Relaxed structures: P42/mnm ZnF2(100) on P63mc BeO(11-20)

4 cells of ZnF2(100) on 3 of BeO(11-20), with [010] along [1-100]; the film is strained by +4.5% and −0.6% in the plane and −2.6% along its normal. The learned potential PET-MAD placed the film on the substrate, for up to three pairs of terminations. DFT then relaxed up to 6 Å on each side of the interface, with the rest of the substrate held and the rest of the film rigid, and the same atoms of each slab alone.

The interface (72 Be, 64 F, 72 O and 32 Zn atoms), relaxed in r2SCAN+rVV10:
240
Lattice="0 4.657 0 -13.0987 0 0 0 0 48" pbc="T T F"
O -10.342 0.756 7.078
O -5.976 0.756 7.078
O -1.61 0.756 7.078
O -12.526 3.904 7.079
O -8.159 3.904 7.079
O -3.793 3.904 7.079
Be -8.84 0.61 7.259
Be -4.474 0.61 7.259
Be -0.107 0.61 7.259
Be -11.024 4.052 7.26
Be -6.658 4.052 7.26
Be -2.291 4.052 7.26
Be -10.913 1.57 8.343
Be -6.546 1.57 8.343
Be -2.18 1.57 8.343
Be -13.096 3.09 8.342
Be -8.73 3.09 8.342
Be -4.364 3.09 8.342
O -12.561 1.551 8.374
O -8.194 1.551 8.374
O -3.828 1.551 8.374
O -10.378 3.108 8.374
O -6.012 3.108 8.374
O -1.646 3.108 8.374
O -10.383 0.781 9.732
Be -8.737 0.772 9.748
O -6.017 0.781 9.732
Be -4.371 0.772 9.748
O -1.651 0.781 9.732
Be -0.004 0.772 9.748
O -12.566 3.877 9.732
Be -10.92 3.886 9.748
O -8.2 3.877 9.732
Be -6.554 3.886 9.748
O -3.833 3.877 9.732
Be -2.188 3.886 9.748
O -12.566 1.552 11.069
Be -10.916 1.552 11.069
O -8.2 1.552 11.069
Be -6.549 1.552 11.069
O -3.833 1.552 11.069
Be -2.183 1.552 11.069
O -10.383 3.105 11.069
Be -8.733 3.105 11.069
O -6.016 3.105 11.069
Be -4.366 3.105 11.069
O -1.65 3.105 11.069
Be 0 3.105 11.069
O -10.383 0.776 12.414
Be -8.733 0.776 12.414
O -6.016 0.776 12.414
Be -4.366 0.776 12.414
O -1.65 0.776 12.414
Be 0 0.776 12.414
O -12.566 3.881 12.414
Be -10.916 3.881 12.414
O -8.2 3.881 12.414
Be -6.549 3.881 12.414
O -3.833 3.881 12.414
Be -2.183 3.881 12.414
O -12.566 1.552 13.758
Be -10.916 1.552 13.758
O -8.2 1.552 13.758
Be -6.549 1.552 13.758
O -3.833 1.552 13.758
Be -2.183 1.552 13.758
O -10.383 3.105 13.758
Be -8.733 3.105 13.758
O -6.016 3.105 13.758
Be -4.366 3.105 13.758
O -1.65 3.105 13.758
Be 0 3.105 13.758
O -10.383 0.776 15.102
Be -8.733 0.776 15.102
O -6.016 0.776 15.102
Be -4.366 0.776 15.102
O -1.65 0.776 15.102
Be 0 0.776 15.102
O -12.566 3.881 15.102
Be -10.916 3.881 15.102
O -8.2 3.881 15.102
Be -6.549 3.881 15.102
O -3.833 3.881 15.102
Be -2.183 3.881 15.102
O -12.566 1.552 16.447
Be -10.916 1.552 16.447
O -8.2 1.552 16.447
Be -6.549 1.552 16.447
O -3.833 1.552 16.447
Be -2.183 1.552 16.447
O -10.383 3.105 16.447
Be -8.733 3.105 16.447
O -6.016 3.105 16.447
Be -4.366 3.105 16.447
O -1.65 3.105 16.447
Be 0 3.105 16.447
O -10.383 0.771 17.792
Be -8.734 0.77 17.793
O -6.015 0.774 17.782
Be -4.365 0.781 17.793
O -1.649 0.778 17.791
Be -0.003 0.779 17.8
O -12.562 3.883 17.791
Be -10.919 3.876 17.789
O -8.202 3.874 17.801
Be -6.551 3.88 17.785
O -3.831 3.889 17.781
Be -2.177 3.882 17.791
Be -10.922 1.541 19.133
O -8.199 1.53 19.148
Be -6.542 1.547 19.123
O -3.834 1.564 19.148
Be -2.173 1.555 19.144
O -10.38 3.091 19.131
Be -8.733 3.083 19.139
O -6.018 3.102 19.108
Be -4.368 3.113 19.094
O -1.65 3.106 19.112
Be -0.012 3.112 19.133
O -12.566 1.556 19.155
O -10.376 0.742 20.483
Be -8.725 0.727 20.493
O -5.998 0.758 20.45
Be -4.37 0.77 20.499
O -1.659 0.765 20.488
Be -0.025 0.785 20.522
O -8.199 3.844 20.523
O -12.561 3.9 20.478
Be -10.931 3.863 20.47
Be -6.543 3.871 20.496
O -3.825 3.907 20.465
Be -2.162 3.868 20.516
Be -4.49 3.004 21.536
O -1.638 3.046 21.733
O -5.977 3.074 21.729
Be -0.104 3.102 21.748
Be -10.946 1.533 21.766
O -8.122 1.508 21.803
Be -6.478 1.597 21.751
Be -2.224 1.611 21.794
O -10.355 3.026 21.756
Be -8.742 2.977 21.787
O -12.551 1.602 21.864
O -3.849 1.631 21.86
F -6.058 0.823 23.103
F -1.932 0.829 23.146
F -10.371 0.906 23.131
F -12.705 3.892 23.097
F -8.528 3.446 23.366
Zn -8.014 0.703 23.544
Zn -10.8 3.549 23.549
Zn -0.122 1.132 23.714
Zn -4.13 1.6 23.868
F -5.563 2.686 24.748
F -2.667 2.65 24.745
F -12.003 2.277 24.851
F -10.481 4.354 25.303
F -0.588 0.11 25.409
F -7.681 0.314 25.379
F -4.054 0.292 25.351
Zn -2.394 3.922 26.112
Zn -5.565 3.852 26.205
Zn -12.252 3.669 26.312
Zn -8.922 3.81 26.411
F -7.333 2.885 27.059
F -0.778 2.852 27.12
F -10.521 2.859 27.181
F -4.027 2.96 27.213
F -12.168 0.518 27.64
F -5.723 0.569 27.594
F -2.385 0.554 27.618
F -8.952 0.578 27.72
Zn -10.582 1.472 28.526
Zn -7.308 1.472 28.526
Zn -4.033 1.472 28.526
Zn -0.758 1.472 28.526
F -12.219 2.38 29.428
F -8.945 2.38 29.428
F -5.67 2.38 29.428
F -2.395 2.38 29.428
F -10.582 0.053 29.905
F -7.307 0.053 29.905
F -4.033 0.053 29.905
F -0.758 0.053 29.905
Zn -12.219 3.8 30.806
Zn -8.945 3.8 30.806
Zn -5.67 3.8 30.806
Zn -2.395 3.8 30.806
F -10.582 2.891 31.706
F -7.307 2.891 31.706
F -4.032 2.891 31.706
F -0.758 2.891 31.706
F -12.22 0.563 32.185
F -8.945 0.563 32.185
F -5.671 0.563 32.185
F -2.396 0.563 32.185
Zn -10.582 1.472 33.085
Zn -7.308 1.472 33.085
Zn -4.033 1.472 33.085
Zn -0.758 1.472 33.085
F -12.219 2.38 33.987
F -8.945 2.38 33.987
F -5.67 2.38 33.987
F -2.395 2.38 33.987
F -10.582 0.053 34.464
F -7.307 0.053 34.464
F -4.033 0.053 34.464
F -0.758 0.053 34.464
Zn -12.219 3.8 35.365
Zn -8.945 3.8 35.365
Zn -5.67 3.8 35.365
Zn -2.395 3.8 35.365
F -10.583 2.893 36.26
F -7.308 2.893 36.26
F -4.033 2.893 36.26
F -0.759 2.893 36.26
F -12.217 0.562 36.751
F -8.943 0.562 36.751
F -5.668 0.562 36.751
F -2.393 0.562 36.751
Zn -10.58 1.474 37.644
Zn -7.306 1.474 37.644
Zn -4.031 1.474 37.644
Zn -0.756 1.474 37.644
F -12.218 2.408 38.527
F -8.943 2.408 38.527
F -5.668 2.408 38.527
F -2.394 2.408 38.527
F -10.581 0.142 39.092
F -7.307 0.142 39.092
F -4.032 0.142 39.092
F -0.757 0.142 39.092
Zn -12.23 3.748 39.98
Zn -8.956 3.748 39.98
Zn -5.681 3.748 39.98
Zn -2.406 3.748 39.98
F -10.597 3.199 40.909
F -7.322 3.199 40.909
F -4.047 3.199 40.909
F -0.773 3.199 40.909

The strained slab of P42/mnm ZnF2(100) alone (64 F and 32 Zn atoms), relaxed in r2SCAN+rVV10:
96
Lattice="0 4.657 0 -13.0987 0 0 0 0 32" pbc="T T F"
F -12.075 0.866 7.042
F -8.801 0.866 7.043
F -5.526 0.866 7.044
F -2.251 0.865 7.043
Zn -10.464 1.393 7.975
Zn -7.19 1.391 7.976
Zn -3.914 1.392 7.976
Zn -0.64 1.393 7.975
F -12.242 2.486 8.852
F -8.966 2.487 8.852
F -5.692 2.486 8.853
F -2.417 2.486 8.853
F -10.563 0.083 9.434
F -7.289 0.08 9.435
F -4.014 0.083 9.437
F -0.739 0.083 9.435
Zn -12.207 3.794 10.312
Zn -8.934 3.793 10.314
Zn -5.658 3.793 10.314
Zn -2.383 3.794 10.313
F -10.578 2.88 11.199
F -7.302 2.881 11.199
F -4.027 2.88 11.198
F -0.752 2.88 11.198
F -12.208 0.556 11.691
F -8.934 0.555 11.693
F -5.659 0.555 11.693
F -2.384 0.556 11.69
Zn -10.571 1.466 12.582
Zn -7.297 1.466 12.582
Zn -4.022 1.466 12.582
Zn -0.747 1.466 12.582
F -12.208 2.373 13.484
F -8.934 2.373 13.484
F -5.659 2.373 13.484
F -2.384 2.373 13.484
F -10.571 0.046 13.961
F -7.296 0.046 13.961
F -4.022 0.046 13.961
F -0.747 0.046 13.961
Zn -12.208 3.794 14.862
Zn -8.934 3.794 14.862
Zn -5.659 3.794 14.862
Zn -2.384 3.794 14.862
F -10.571 2.885 15.762
F -7.296 2.885 15.762
F -4.021 2.885 15.762
F -0.747 2.885 15.762
F -12.209 0.556 16.241
F -8.934 0.556 16.241
F -5.66 0.556 16.241
F -2.385 0.556 16.241
Zn -10.571 1.466 17.141
Zn -7.297 1.466 17.141
Zn -4.022 1.466 17.141
Zn -0.747 1.466 17.141
F -12.208 2.373 18.043
F -8.934 2.373 18.043
F -5.659 2.373 18.043
F -2.384 2.373 18.043
F -10.571 0.046 18.52
F -7.296 0.046 18.52
F -4.022 0.046 18.52
F -0.747 0.046 18.52
Zn -12.208 3.794 19.421
Zn -8.934 3.794 19.421
Zn -5.659 3.794 19.421
Zn -2.384 3.794 19.421
F -10.572 2.887 20.316
F -7.297 2.887 20.316
F -4.022 2.887 20.316
F -0.748 2.887 20.316
F -12.206 0.555 20.807
F -8.932 0.555 20.807
F -5.657 0.555 20.807
F -2.382 0.555 20.807
Zn -10.569 1.467 21.7
Zn -7.295 1.467 21.7
Zn -4.02 1.467 21.7
Zn -0.745 1.467 21.7
F -12.207 2.401 22.583
F -8.932 2.401 22.583
F -5.657 2.401 22.583
F -2.383 2.401 22.583
F -10.57 0.136 23.148
F -7.296 0.136 23.148
F -4.021 0.136 23.148
F -0.746 0.136 23.148
Zn -12.219 3.741 24.036
Zn -8.945 3.741 24.036
Zn -5.67 3.741 24.036
Zn -2.395 3.741 24.036
F -10.586 3.192 24.965
F -7.311 3.192 24.965
F -4.037 3.192 24.965
F -0.762 3.192 24.965
